Relaxed point defects in NbO2 (I41/a)

Each is one defect in a periodic cell, named by the atoms that it adds and removes. Nearby atoms may have rearranged, and its site needn't be the most stable one. Unless it was free, the lattice is the bulk crystal's, which may come from another functional.

One interstitial N atom (NNb32O64, net moment 1 μB), relaxed in r2SCAN with the lattice free:
97
Lattice="6.8241 -6.782 3.0063 6.8858 6.8495 3.0183 6.9496 20.4921 15.0746" pbc="T T T"
O 1.828 0.282 1.507
N 2.885 2.814 1.538
Nb 5.086 5.235 2.836
O 6.463 1.786 2.966
Nb 5.06 -1.644 3.157
O 3.864 1.561 3.245
O 7.492 -3.748 4.443
Nb 8.635 5.062 4.378
Nb 8.642 -2.178 4.47
O 8.558 0.42 4.48
Nb 5.324 1.91 4.463
O 8.529 3.109 4.535
O 5.192 3.829 4.532
O 5.093 6.548 4.541
Nb 8.491 8.595 5.901
O 9.968 -1.693 6.035
O 6.53 1.713 6.025
O 10.503 1.802 5.966
O 7.254 5.228 5.988
O 10.017 5.164 6.039
Nb 8.538 1.667 6.1
O 6.548 8.421 6.084
O 3.809 8.544 6.063
Nb 5.339 5.184 6.18
Nb 12.055 1.702 7.343
O 8.558 3.249 7.389
O 8.596 0.206 7.462
O 8.627 7.184 7.488
O 8.674 9.889 7.483
O 5.21 10.605 7.514
O 11.893 3.675 7.63
O 12.128 6.675 7.584
Nb 8.616 5.235 7.707
Nb 5.189 8.689 7.711
Nb 8.663 11.853 7.731
Nb 12.203 5.18 8.884
O 6.75 8.558 8.982
O 10.699 8.581 9.014
O 7.119 11.916 8.996
O 10.174 11.952 9.036
O 14.147 5.127 9.066
O 10.148 5.175 9.07
Nb 8.768 8.533 9.177
Nb 5.081 11.928 9.221
O 12.087 10.469 10.444
Nb 8.641 12.096 10.397
O 12.047 6.527 10.535
O 5.328 13.481 10.526
O 12.003 13.507 10.543
O 8.654 7.006 10.561
O 8.622 10.064 10.58
O 8.636 14.01 10.573
Nb 12.041 8.451 10.696
Nb 15.641 8.615 11.873
Nb 11.936 11.975 11.885
O 13.617 8.585 12.026
O 10.523 8.594 12.059
O 10.009 11.934 12.097
O 13.943 11.982 12.107
O 6.499 15.385 12.107
O 10.522 15.407 12.058
Nb 8.431 15.368 12.236
Nb 12.071 8.736 13.309
Nb 15.499 11.835 13.38
Nb 12.073 15.311 13.373
O 8.562 16.911 13.486
O 15.465 9.915 13.596
O 12.042 10.65 13.602
O 12.054 13.38 13.558
O 8.618 13.862 13.569
O 12.162 17.306 13.694
Nb 8.682 18.895 13.755
O 10.772 22.04 14.821
Nb 15.354 15.367 14.867
Nb 12.254 18.886 14.94
O 14.129 12.057 15.045
O 10.645 15.478 15.015
O 16.892 11.977 15.059
O 13.452 15.375 15.085
O 10.227 18.777 15.119
O 14.19 18.825 15.122
Nb 12.223 12.032 15.201
O 15.548 14.033 16.542
O 15.471 16.727 16.503
Nb 11.703 22.249 16.52
O 12.176 17.495 16.559
O 12.035 20.245 16.608
O 12.249 24.173 16.619
Nb 12.083 15.565 16.713
Nb 15.533 18.682 16.762
O 13.587 15.144 17.975
Nb 15.641 22.213 17.995
O 14.097 18.874 18.079
O 16.998 18.851 18.063
Nb 15.552 15.526 18.169
O 14.034 25.72 18.179
O 18.857 20.411 19.466
